Relaxed structures from a DFT study of a vacancy of O at the 180° domain wall on (010) in polar orthorhombic (Pca21) HfO2

They can include metastable forms and reference structures, such as a clean host or a free molecule. Learned potentials proposed many of the starting structures, and made any amorphous part.

The defect with the wall at one place (Hf72O143, charge +2), relaxed in r2SCAN+rVV10:
215
Lattice="5.0433 5.2312 0 -5.0433 5.2312 0 -0.0006 0.0002 45.3435" pbc="T T T"
O -1.234 1.556 0.003
O -3.754 6.311 -0.001
O 1.289 6.311 -0.001
O -1.234 6.787 0.003
Hf 0.094 2.529 1.239
Hf -2.432 5.329 1.237
Hf 2.611 5.329 1.237
Hf 0.094 7.76 1.24
O 1.812 1.888 2.238
O -0.708 5.961 2.235
O 4.335 5.961 2.235
O 1.812 7.119 2.238
O -0.804 3.389 2.818
O -3.325 4.461 2.818
O 1.718 4.461 2.818
O -0.805 8.62 2.818
Hf -2.515 2.769 3.894
Hf 2.528 2.769 3.894
Hf 0.006 5.081 3.892
Hf 0.006 10.312 3.892
O -1.235 1.413 4.865
O -3.756 6.434 4.866
O 1.287 6.434 4.866
O -1.235 6.645 4.865
O 1.283 3.83 5.242
O -1.239 4.017 5.242
O 3.805 4.018 5.242
O 1.282 9.062 5.242
Hf 0.027 2.45 6.227
Hf -2.495 5.395 6.228
Hf 2.548 5.395 6.228
Hf 0.027 7.682 6.227
O 1.845 1.919 7.214
O -0.676 5.926 7.214
O 4.367 5.926 7.214
O 1.845 7.15 7.214
O -0.669 3.31 7.92
O -3.19 4.534 7.92
O 1.853 4.534 7.92
O -0.669 8.541 7.92
Hf -2.482 2.777 8.898
Hf 2.561 2.777 8.898
Hf 0.039 5.065 8.897
Hf 0.039 10.296 8.897
O -1.224 1.4 9.894
O -3.745 6.44 9.894
O 1.298 6.44 9.894
O -1.224 6.631 9.894
O 1.31 3.813 10.268
O -1.212 4.027 10.268
O 3.831 4.027 10.268
O 1.309 9.044 10.268
Hf 0.031 2.458 11.232
Hf -2.491 5.38 11.234
Hf 2.552 5.379 11.234
Hf 0.031 7.689 11.232
O 1.734 1.829 12.326
O -0.787 6.008 12.326
O 4.256 6.008 12.327
O 1.734 7.061 12.326
O -0.667 3.348 12.892
O -3.187 4.49 12.894
O 1.856 4.49 12.894
O -0.667 8.579 12.891
Hf -2.374 2.696 13.883
Hf -4.9 5.135 13.885
Hf 0.143 5.135 13.885
Hf -2.375 7.927 13.883
O 1.353 3.672 15.129
O -1.167 4.151 15.133
O 3.877 4.151 15.133
O 1.354 8.903 15.129
O -1.246 1.455 15.156
O -3.769 6.367 15.164
O 1.274 6.367 15.164
O -1.246 6.686 15.155
Hf -0.003 2.69 16.308
Hf -2.528 5.127 16.309
Hf 2.516 5.127 16.308
Hf -0.003 7.92 16.307
O -1.73 3.325 17.368
O -4.251 4.486 17.368
O 0.794 4.485 17.37
O -1.73 8.555 17.366
O 0.816 1.857 17.98
O -1.705 5.953 17.981
O 3.339 5.953 17.979
O 0.816 7.088 17.98
Hf 0.046 0.133 18.969
Hf 0.047 5.364 18.972
Hf -2.474 7.677 18.969
Hf 2.569 7.675 18.97
O 1.317 3.805 20.012
O -1.203 4.001 20.011
O 3.839 4.003 20.005
O 1.319 9.035 20.006
O -1.248 1.389 20.391
O -3.77 6.421 20.385
O 1.275 6.415 20.387
O -1.249 6.617 20.389
Hf 0.042 2.753 21.308
Hf 2.564 5.049 21.312
Hf -2.489 5.052 21.304
Hf 0.038 7.987 21.311
O -1.753 3.315 22.367
O -4.297 4.506 22.35
O 0.769 4.488 22.378
O -1.768 8.527 22.358
O 0.71 1.905 23.07
O -1.82 5.893 23.072
O 3.243 5.889 23.069
O 0.726 7.129 23.053
Hf 0.028 0.144 23.989
Hf -0.01 5.376 23.97
Hf -2.521 7.671 23.987
Hf 2.55 7.656 23.97
O 3.819 3.996 25.033
O 1.323 9.041 24.984
O 1.289 3.788 25.09
O -1.193 3.984 25.072
O -1.278 1.396 25.427
O -3.801 6.424 25.446
O 1.232 6.402 25.406
O -1.279 6.658 25.401
Hf -2.479 5.065 26.326
Hf 2.518 5.065 26.278
Hf 0.065 7.986 26.301
Hf 0.003 2.728 26.397
O -4.208 4.466 27.323
O -1.701 3.388 27.485
O 0.884 4.362 27.54
O -1.543 8.77 27.526
O -1.761 6.037 27.99
O 3.097 6.028 27.996
O 0.684 7.133 28.066
O 0.701 1.74 28.206
Hf 4.741 5.175 28.794
Hf 2.451 2.552 28.934
Hf -0.092 5.371 28.999
Hf 2.455 7.737 29.073
O 1.121 9.16 30.024
O 3.607 4.039 30.086
O -1.386 4.113 30.111
O 1.14 3.621 30.17
O -1.171 1.406 30.352
O 1.116 6.417 30.418
O -1.688 6.697 30.456
Hf -0.167 8.021 31.441
Hf -0.219 2.864 31.522
Hf -2.651 5.058 31.538
Hf 2.389 5.057 31.476
O -1.969 3.384 32.442
O 0.571 9.771 32.357
O 3.171 3.383 32.468
O 0.609 4.556 32.456
O 0.793 1.809 32.882
O 3.191 6.036 33.043
O -1.831 5.963 33.111
O 0.63 7.169 33.086
Hf -0.103 0.168 34.121
Hf -2.588 7.695 34.144
Hf -0.08 5.426 34.173
Hf 2.403 7.693 34.187
O 1.146 3.823 35.051
O -1.379 4.039 35.059
O 3.669 4.05 35.068
O 1.134 9.086 35.052
O 1.175 1.234 35.394
O -1.327 1.411 35.438
O 1.196 6.477 35.472
O -1.334 6.655 35.477
Hf -0.092 2.8 36.482
Hf -2.616 5.093 36.483
Hf 2.439 5.074 36.497
Hf -0.09 8.045 36.501
O -1.917 3.324 37.402
O 3.138 3.326 37.423
O 0.612 4.562 37.406
O 0.613 9.803 37.41
O 0.662 1.926 38.107
O -1.873 5.95 38.124
O 3.178 5.96 38.117
O 0.647 7.165 38.128
Hf -0.053 0.183 39.164
Hf -0.054 5.411 39.16
Hf -2.574 7.7 39.166
Hf 2.467 7.707 39.16
O 1.19 3.843 40.088
O -1.331 4.038 40.088
O 3.714 4.04 40.091
O 1.191 9.078 40.09
O -1.293 1.427 40.467
O -3.816 6.458 40.471
O 1.23 6.457 40.47
O -1.292 6.655 40.473
Hf -0.032 2.784 41.501
Hf -2.553 5.097 41.499
Hf 2.489 5.098 41.498
Hf -0.031 8.014 41.5
O -1.779 3.376 42.497
O -4.299 4.504 42.498
O 0.744 4.505 42.497
O -1.779 8.606 42.497
O 0.72 1.909 43.11
O -1.801 5.971 43.11
O 3.243 5.973 43.107
O 0.719 7.14 43.111
Hf -0.072 0.104 44.161
Hf -0.072 5.335 44.161
Hf -2.59 7.769 44.162
Hf 2.452 7.769 44.162
O 1.227 3.779 45.327
O -1.296 4.088 45.318
O 3.747 4.088 45.317
O 1.227 9.01 45.328

The defect with the wall at one place (Hf72O143, charge +2), relaxed in r2SCAN+rVV10:
215
Lattice="5.0433 5.2312 0 -5.0433 5.2312 0 -0.0006 0.0002 45.3435" pbc="T T T"
O -1.337 1.554 -0.003
O 1.245 3.776 0.017
O -1.275 4.086 0.025
O 3.768 4.086 0.025
O -3.859 6.308 0.001
O 1.184 6.308 0.001
O -1.336 6.785 -0.002
O 1.245 9.007 0.016
Hf 0.02 2.535 1.181
Hf -2.499 5.332 1.183
Hf 2.544 5.332 1.182
Hf 0.02 7.766 1.181
O 1.752 1.904 2.234
O -0.772 5.969 2.237
O 4.273 5.968 2.234
O 1.752 7.135 2.234
O -0.794 3.372 2.845
O -3.317 4.5 2.844
O 1.727 4.5 2.846
O -0.794 8.604 2.845
Hf -2.541 2.779 3.843
Hf 2.504 2.78 3.843
Hf -0.018 5.094 3.845
Hf -0.019 10.324 3.844
O -1.279 1.42 4.87
O -3.799 6.454 4.873
O 1.242 6.453 4.874
O -1.279 6.655 4.876
O 1.281 3.839 5.255
O -1.242 4.036 5.253
O 3.802 4.034 5.255
O 1.281 9.073 5.253
Hf 0.003 2.464 6.177
Hf -2.519 5.41 6.179
Hf 2.526 5.407 6.183
Hf 0.004 7.703 6.183
O 1.81 1.922 7.236
O 4.345 5.946 7.219
O -0.706 5.956 7.226
O 1.825 7.162 7.215
O -0.666 3.322 7.921
O -3.184 4.568 7.933
O 1.86 4.559 7.937
O -0.654 8.551 7.941
Hf -2.482 2.81 8.842
Hf 0.032 5.07 8.846
Hf 2.562 2.797 8.861
Hf 0.043 10.32 8.86
O -1.238 1.42 9.865
O -3.747 6.462 9.949
O 1.275 6.473 9.871
O -1.246 6.638 9.905
O 1.324 3.82 10.292
O -3.707 3.851 10.29
O -1.199 4.046 10.275
O 3.849 4.035 10.285
Hf 0.015 2.46 11.2
Hf -2.469 5.396 11.221
Hf 2.551 5.422 11.17
Hf 0.068 7.69 11.155
O 4.303 5.958 12.23
O -0.719 6.03 12.299
O 1.842 7.166 12.256
O 1.677 1.805 12.462
O -0.699 3.379 12.875
O 1.862 4.553 12.887
O -0.604 8.61 12.902
O -3.144 4.534 12.984
Hf 2.689 2.862 13.823
Hf 0.079 10.285 13.805
Hf -2.406 2.787 13.9
Hf 0.081 5.054 13.867
O -0.887 1.46 14.886
O 1.354 6.418 14.923
O -1.401 6.631 14.988
O 1.331 3.622 15.175
O 3.858 4.107 15.234
O -3.693 3.932 15.319
O -1.137 4.032 15.257
Hf 2.566 5.373 16.341
Hf 0.019 7.736 16.269
Hf 0.021 2.546 16.406
Hf -2.266 5.175 16.547
O -3.268 6.974 17.135
O -0.617 6.024 17.342
O 1.796 7.137 17.272
O 4.239 6.031 17.35
O -1.017 3.534 17.818
O 1.603 4.368 17.808
O -0.858 8.614 17.862
O -3.396 4.47 18.023
Hf 2.474 2.729 18.946
Hf -2.631 2.755 19.041
Hf -0.087 10.295 19.017
Hf -0.041 5.065 19.064
O -1.288 1.425 19.94
O -3.81 6.426 19.897
O 1.244 6.405 19.935
O -1.29 6.624 19.914
O 1.188 3.789 20.253
O -1.342 3.994 20.31
O 3.67 3.983 20.272
O 1.154 9.043 20.359
Hf -0.046 2.439 21.354
Hf -2.594 5.376 21.352
Hf 2.485 5.377 21.371
Hf -0.074 7.656 21.372
O 1.768 1.905 22.272
O -0.765 5.889 22.272
O 4.297 5.893 22.27
O 1.752 7.129 22.288
O -0.797 3.296 22.984
O -3.312 4.506 22.992
O 1.709 4.489 22.964
O -0.811 8.546 22.976
Hf -2.603 2.756 24.031
Hf 2.435 2.753 24.034
Hf -0.087 5.049 24.03
Hf -0.076 10.284 24.038
O -1.317 1.387 24.953
O -3.839 6.421 24.957
O 1.203 6.415 24.955
O -1.318 6.62 24.952
O 1.16 3.805 25.33
O -1.361 4.003 25.337
O 3.681 4.002 25.331
O 1.159 9.035 25.335
Hf -0.092 2.447 26.373
Hf -2.612 5.364 26.373
Hf 2.43 5.364 26.37
Hf -0.092 7.675 26.372
O 1.66 1.857 27.364
O -0.864 5.955 27.365
O 4.18 5.955 27.363
O 1.66 7.087 27.364
O -0.838 3.326 27.976
O -3.36 4.485 27.974
O 1.681 4.484 27.971
O -0.838 8.557 27.974
Hf -2.563 2.689 29.035
Hf 2.481 2.69 29.034
Hf -0.038 5.128 29.034
Hf -0.038 10.359 29.034
O -1.32 1.455 30.188
O 1.124 3.672 30.213
O -1.399 4.151 30.21
O 3.644 4.152 30.209
O -3.84 6.368 30.179
O 1.203 6.368 30.179
O -1.32 6.687 30.188
O 1.124 8.903 30.214
Hf -0.191 2.697 31.46
Hf -2.709 5.135 31.457
Hf 2.335 5.135 31.457
Hf -0.192 7.928 31.46
O 0.622 4.491 32.449
O 0.621 9.722 32.45
O -1.899 3.349 32.452
O 3.144 3.349 32.452
O 0.743 1.831 33.018
O -1.78 6.009 33.017
O 3.263 6.009 33.017
O 0.742 7.062 33.018
Hf -0.076 0.149 34.109
Hf -0.076 5.38 34.109
Hf -2.598 7.69 34.111
Hf 2.445 7.69 34.111
O 1.167 3.814 35.075
O -1.355 4.027 35.076
O 3.688 4.027 35.076
O 1.167 9.045 35.076
O -1.344 1.4 35.45
O -3.866 6.441 35.45
O 1.177 6.441 35.449
O -1.344 6.631 35.45
Hf -0.086 2.777 36.446
Hf -2.607 5.066 36.447
Hf 2.436 5.066 36.447
Hf -0.086 8.008 36.446
O -1.899 3.31 37.423
O 3.145 3.31 37.423
O 0.623 4.534 37.423
O 0.623 9.765 37.423
O 0.631 1.919 38.129
O -1.891 5.926 38.129
O 3.152 5.926 38.129
O 0.631 7.15 38.129
Hf -0.074 0.164 39.116
Hf -0.074 5.396 39.116
Hf -2.596 7.682 39.116
Hf 2.448 7.682 39.116
O 1.192 3.83 40.102
O -1.33 4.018 40.102
O 3.713 4.018 40.102
O 1.192 9.061 40.102
O -1.334 1.413 40.478
O -3.856 6.435 40.478
O 1.187 6.434 40.478
O -1.335 6.645 40.478
Hf -0.054 2.769 41.45
Hf -0.054 8 41.45
Hf -2.575 5.081 41.451
Hf 2.468 5.08 41.451
O -1.766 3.389 42.525
O -4.288 4.461 42.525
O 0.755 4.461 42.525
O -1.766 8.62 42.525
O 0.66 1.888 43.106
O -1.863 5.961 43.108
O 3.181 5.961 43.108
O 0.66 7.119 43.106
Hf 2.379 2.527 44.105
Hf -0.139 5.328 44.106
Hf 4.904 5.328 44.106
Hf 2.379 7.759 44.104

The defect with the wall at one place (Hf72O143, charge +2), relaxed in r2SCAN+rVV10:
215
Lattice="5.0433 5.2312 0 -5.0433 5.2312 0 -0.0006 0.0002 45.3435" pbc="T T T"
O -1.302 1.535 0.003
O 1.265 3.759 0.025
O -1.26 4.067 -0.002
O 3.783 4.067 -0.003
O -1.302 6.766 0.003
O 1.265 8.991 0.025
Hf 0.056 2.506 1.191
Hf -2.476 5.302 1.188
Hf 2.568 5.302 1.188
Hf 0.056 7.737 1.191
O 1.777 1.862 2.236
O -0.741 5.926 2.231
O 4.303 5.925 2.23
O 1.777 7.093 2.236
O -0.781 3.333 2.841
O -3.3 4.456 2.842
O 1.744 4.456 2.842
O -0.781 8.564 2.842
Hf -2.523 2.737 3.855
Hf 2.521 2.737 3.855
Hf -0.002 5.05 3.85
Hf -0.002 10.282 3.85
O -1.262 1.374 4.873
O -3.782 6.406 4.875
O 1.261 6.406 4.874
O -1.262 6.606 4.875
O 1.291 3.792 5.254
O -1.23 3.987 5.253
O 3.813 3.987 5.253
O 1.291 9.025 5.253
Hf 0.015 2.418 6.19
Hf -2.506 5.358 6.192
Hf 2.537 5.357 6.193
Hf 0.017 7.65 6.191
O -0.695 5.899 7.229
O 4.35 5.896 7.224
O -3.22 7.102 7.231
O 1.829 7.106 7.224
O -0.661 3.264 7.932
O -3.18 4.503 7.934
O 1.861 4.501 7.934
O -0.658 8.496 7.934
Hf -2.478 2.742 8.864
Hf 2.566 2.741 8.866
Hf 0.042 5.023 8.864
Hf 0.045 10.258 8.863
O -1.238 1.355 9.899
O -3.754 6.402 9.921
O 1.284 6.402 9.897
O -1.241 6.588 9.911
O 1.332 3.767 10.295
O -1.192 3.989 10.285
O 1.333 9.009 10.293
O -1.19 9.218 10.28
Hf 0.032 2.403 11.201
Hf -2.483 5.339 11.215
Hf 2.561 5.34 11.204
Hf 0.04 7.647 11.193
O 4.281 5.949 12.316
O -0.767 5.976 12.331
O 1.761 7.034 12.294
O -3.323 7.007 12.381
O -0.659 3.309 12.893
O 1.881 4.459 12.929
O -0.619 8.555 12.91
O -3.135 4.477 12.952
Hf -2.387 2.672 13.836
Hf 0.112 5.016 13.848
Hf -2.337 7.936 13.845
Hf -4.888 5.082 13.883
O -1.194 1.427 15.011
O 1.289 6.268 15.067
O -1.226 6.636 15.082
O 1.387 3.549 15.225
O -1.104 4.043 15.248
O 3.91 4.093 15.2
O 1.395 8.807 15.204
O -3.79 6.2 15.327
Hf 2.534 5.187 16.237
Hf 0.058 7.733 16.287
Hf 0.014 2.454 16.363
Hf -2.405 5.124 16.357
O 3.703 6.234 17.538
O -1.138 3.585 17.72
O -3.656 4.177 17.665
O 1.404 4.195 17.678
O -1.339 6.257 17.729
O 1.203 6.784 17.702
O -1.101 8.837 17.652
O 1.068 1.545 18.044
Hf 4.924 5.115 18.728
Hf 2.547 2.682 18.849
Hf -2.541 2.66 18.91
Hf 0.044 5.157 18.853
O -1.149 1.528 20.14
O 1.129 3.581 20.128
O 3.628 4.187 20.066
O -1.368 4.258 20.137
O 1.146 9.038 20.088
O 1.066 6.375 20.267
O -1.807 6.8 20.414
Hf 2.343 5.11 21.427
Hf -0.201 8.004 21.406
Hf -0.264 2.86 21.474
Hf -2.667 5.143 21.519
O 0.569 9.769 22.336
O -1.949 3.466 22.439
O 3.177 3.451 22.441
O 0.632 4.543 22.434
O 0.847 1.8 22.782
O 3.257 6.131 22.913
O -1.768 6.036 23.047
O 0.688 7.153 22.998
Hf -0.113 0.188 24.053
Hf -0.078 5.441 24.127
Hf -2.598 7.732 24.084
Hf 2.401 7.733 24.128
O 1.133 3.837 25.018
O -1.389 4.081 25.028
O 3.654 4.091 25.023
O 1.121 9.1 25.009
O 1.163 1.252 25.329
O -1.342 1.443 25.374
O 1.187 6.497 25.418
O -1.346 6.691 25.427
Hf -0.112 2.823 26.436
Hf -2.634 5.123 26.433
Hf 2.423 5.098 26.45
Hf -0.105 8.07 26.452
O -1.938 3.346 27.357
O 3.121 3.349 27.377
O 0.594 4.587 27.362
O 0.593 9.831 27.363
O 0.649 1.949 28.063
O -1.889 5.971 28.083
O 3.166 5.985 28.073
O 0.631 7.189 28.085
Hf -0.065 0.21 29.119
Hf -0.068 5.438 29.115
Hf -2.586 7.715 29.12
Hf 2.454 7.723 29.114
O 1.179 3.876 30.028
O -1.342 4.045 30.03
O 3.702 4.047 30.031
O 1.179 9.111 30.03
O 1.207 1.269 30.439
O -1.314 1.425 30.436
O 1.209 6.498 30.438
O -1.313 6.653 30.442
Hf -0.065 2.823 31.444
Hf -2.586 5.094 31.442
Hf 2.456 5.095 31.44
Hf -0.064 8.054 31.443
O -1.901 3.33 32.38
O 3.143 3.33 32.38
O -4.42 4.584 32.381
O 0.622 4.584 32.38
O 0.643 1.956 33.111
O -1.877 5.954 33.111
O 3.167 5.955 33.109
O 0.643 7.187 33.111
Hf -0.045 0.2 34.12
Hf -0.045 5.431 34.12
Hf -2.566 7.706 34.118
Hf 2.477 7.706 34.118
O 1.209 3.871 35.051
O -1.312 4.03 35.052
O 3.732 4.031 35.052
O 1.209 9.102 35.052
O -1.298 1.413 35.462
O -3.818 6.488 35.461
O 1.225 6.487 35.461
O -1.297 6.644 35.462
Hf -0.041 2.81 36.443
Hf -2.563 5.085 36.441
Hf 2.48 5.085 36.441
Hf -0.041 8.042 36.443
O -1.87 3.327 37.407
O 3.174 3.327 37.407
O -4.39 4.565 37.407
O 0.653 4.565 37.407
O 0.655 1.945 38.128
O -1.865 5.942 38.128
O 3.178 5.942 38.128
O 0.655 7.176 38.128
Hf -0.04 0.184 39.118
Hf -0.04 5.415 39.118
Hf -2.561 7.7 39.116
Hf 2.482 7.7 39.116
O 1.221 3.847 40.093
O -1.299 4.031 40.092
O 3.744 4.031 40.092
O 1.221 9.079 40.093
O -1.298 1.426 40.472
O -3.819 6.453 40.472
O 1.224 6.453 40.472
O -1.298 6.657 40.472
Hf -2.544 5.091 41.45
Hf 2.499 5.091 41.45
Hf -0.022 2.781 41.455
Hf -0.022 8.012 41.455
O -1.745 3.393 42.515
O -4.265 4.479 42.513
O 0.779 4.479 42.513
O -1.745 8.624 42.515
O 0.69 1.903 43.108
O -1.828 5.97 43.101
O 3.215 5.97 43.101
O 0.69 7.134 43.108
Hf 2.421 2.526 44.114
Hf -0.113 5.325 44.108
Hf 4.93 5.325 44.108
Hf 2.421 7.757 44.114
O -3.82 6.293 45.334
O 1.224 6.293 45.334

The defect with the wall at one place (Hf72O143, charge +2), relaxed in r2SCAN+rVV10:
215
Lattice="5.0433 5.2312 0 -5.0433 5.2312 0 -0.0006 0.0002 45.3435" pbc="T T T"
O 1.262 3.77 0.003
O -1.26 4.075 0.001
O 3.784 4.075 0.001
O 1.262 9.001 0.003
Hf 0.055 2.525 1.192
Hf -2.467 5.319 1.192
Hf 2.576 5.318 1.192
Hf 0.055 7.756 1.192
O 1.779 1.889 2.228
O -0.742 5.953 2.228
O 4.301 5.953 2.227
O 1.779 7.12 2.228
O -0.796 3.36 2.835
O -3.318 4.481 2.835
O 1.726 4.481 2.835
O -0.796 8.592 2.835
Hf -2.541 2.766 3.856
Hf 2.502 2.766 3.856
Hf -0.02 5.075 3.855
Hf -0.02 10.306 3.855
O -1.282 1.403 4.867
O -3.804 6.438 4.868
O 1.239 6.438 4.868
O -1.282 6.634 4.868
O 1.264 3.825 5.249
O -1.257 4.016 5.249
O 3.786 4.016 5.248
O 1.264 9.056 5.248
Hf -0.013 2.45 6.193
Hf -2.534 5.391 6.193
Hf 2.509 5.39 6.193
Hf -0.012 7.681 6.193
O 1.802 1.912 7.217
O -0.72 5.928 7.218
O 4.325 5.927 7.215
O 1.803 7.144 7.216
O -0.701 3.296 7.933
O -3.222 4.543 7.933
O 1.821 4.543 7.933
O -0.7 8.528 7.933
Hf -2.531 2.782 8.869
Hf 2.513 2.783 8.868
Hf -0.009 5.057 8.869
Hf -0.009 10.288 8.868
O -1.291 1.383 9.884
O -3.81 6.455 9.89
O 1.231 6.452 9.887
O -1.291 6.618 9.891
O 1.269 3.826 10.292
O -1.254 4.012 10.289
O 3.79 4.009 10.288
O 1.268 9.062 10.29
Hf -0.019 2.442 11.196
Hf -2.54 5.393 11.199
Hf 2.505 5.389 11.201
Hf -0.016 7.682 11.198
O 1.783 7.128 12.247
O 1.762 1.886 12.282
O 4.304 5.936 12.252
O -0.75 5.953 12.264
O -0.699 3.305 12.938
O -3.208 4.547 12.955
O 1.831 4.531 12.956
O -0.682 8.536 12.957
Hf -2.505 2.779 13.859
Hf 2.554 2.769 13.882
Hf 0.01 5.047 13.86
Hf 0.027 10.308 13.881
O -1.275 1.423 14.919
O 1.234 6.424 14.926
O -3.788 6.402 15.048
O -1.275 6.636 14.985
O 1.296 3.748 15.296
O -1.219 4.058 15.298
O 3.821 4.06 15.281
O 1.309 9.006 15.291
Hf 2.482 5.37 16.195
Hf 0.018 7.695 16.212
Hf -0.034 2.449 16.259
Hf -2.507 5.338 16.28
O 4.048 6.064 17.347
O 1.593 7 17.418
O -0.993 6.17 17.536
O 1.418 1.65 17.669
O 1.738 4.409 17.85
O -0.729 8.707 17.832
O -0.811 3.441 17.856
O -3.267 4.395 17.893
Hf -2.355 7.974 18.826
Hf 0.043 10.362 18.761
Hf -2.431 2.714 18.915
Hf 0.108 5.074 18.879
O -0.885 1.511 20.018
O 3.766 4.205 20.109
O 1.263 3.496 20.155
O -1.241 4.213 20.195
O 1.258 6.356 20.162
O 1.265 9 20.154
O -1.648 6.746 20.321
Hf 2.425 5.07 21.428
Hf -0.092 7.96 21.398
Hf -0.16 2.764 21.485
Hf -2.562 5.126 21.546
O 0.768 4.447 22.449
O 0.724 9.665 22.399
O -1.808 3.463 22.468
O -1.727 8.662 22.452
O 1.058 1.69 22.698
O 3.469 6.151 22.813
O 0.883 7.042 22.927
O -1.571 6.045 22.998
Hf -0.009 0.13 24.042
Hf 0.038 5.386 24.12
Hf -2.486 7.689 24.068
Hf 2.504 7.7 24.108
O 1.23 3.772 25.016
O -1.294 4.059 25.03
O 3.748 4.062 25.017
O 1.219 9.032 25.018
O -1.245 1.41 25.342
O -3.777 6.425 25.293
O 1.289 6.442 25.397
O -1.243 6.656 25.409
Hf -0.026 2.781 26.431
Hf -2.542 5.083 26.432
Hf 2.515 5.057 26.451
Hf -0.012 8.025 26.452
O -1.842 3.31 27.355
O 0.689 4.545 27.357
O -4.357 4.56 27.359
O -1.825 8.543 27.374
O 0.749 1.903 28.044
O -1.79 5.941 28.07
O 3.265 5.957 28.057
O 0.732 7.142 28.072
Hf 0.02 0.173 29.115
Hf 0.017 5.4 29.112
Hf -2.502 7.681 29.117
Hf 2.539 7.689 29.114
O 1.256 3.839 30.021
O -1.265 4.014 30.024
O 3.779 4.017 30.024
O 1.256 9.074 30.023
O -1.232 1.392 30.427
O -3.755 6.467 30.429
O 1.29 6.465 30.43
O -1.232 6.62 30.433
Hf 0.008 2.793 31.442
Hf -2.513 5.063 31.442
Hf 2.53 5.063 31.44
Hf 0.009 8.024 31.441
O -1.83 3.3 32.374
O -4.351 4.556 32.374
O 0.692 4.556 32.374
O -1.829 8.53 32.374
O 0.713 1.925 33.103
O -1.81 5.929 33.104
O 3.235 5.931 33.102
O 0.712 7.156 33.103
Hf 0.017 0.173 34.118
Hf 0.017 5.404 34.118
Hf -2.505 7.682 34.118
Hf 2.538 7.681 34.118
O 1.264 3.845 35.045
O -1.257 4.008 35.046
O 3.786 4.009 35.045
O 1.264 9.076 35.046
O -1.239 1.388 35.455
O -3.76 6.465 35.455
O 1.283 6.465 35.455
O -1.239 6.62 35.456
Hf 0.01 2.79 36.442
Hf -2.511 5.063 36.442
Hf 2.532 5.063 36.442
Hf 0.01 8.022 36.442
O -1.822 3.305 37.401
O -4.344 4.548 37.401
O 0.7 4.548 37.401
O -1.822 8.536 37.401
O 0.7 1.925 38.122
O -1.822 5.927 38.122
O 3.221 5.927 38.122
O 0.7 7.156 38.122
Hf -0.002 0.167 39.117
Hf -0.001 5.398 39.117
Hf -2.523 7.685 39.117
Hf 2.52 7.685 39.117
O 1.253 3.832 40.087
O -1.269 4.019 40.087
O 3.775 4.019 40.087
O 1.253 9.064 40.087
O -1.262 1.41 40.467
O -3.784 6.441 40.467
O 1.259 6.441 40.467
O -1.262 6.641 40.467
Hf 0.006 2.772 41.453
Hf -2.516 5.079 41.453
Hf 2.527 5.079 41.453
Hf 0.006 8.003 41.453
O -1.724 3.378 42.508
O -4.245 4.472 42.508
O 0.798 4.472 42.508
O -1.724 8.609 42.508
O 0.711 1.89 43.101
O -1.81 5.96 43.101
O 3.233 5.96 43.101
O 0.711 7.121 43.101
Hf 2.432 2.527 44.113
Hf -0.091 5.321 44.113
Hf 4.953 5.321 44.113
Hf 2.432 7.758 44.113
O -1.287 1.542 45.337
O -3.808 6.304 45.336
O 1.235 6.304 45.336
O -1.287 6.773 45.337
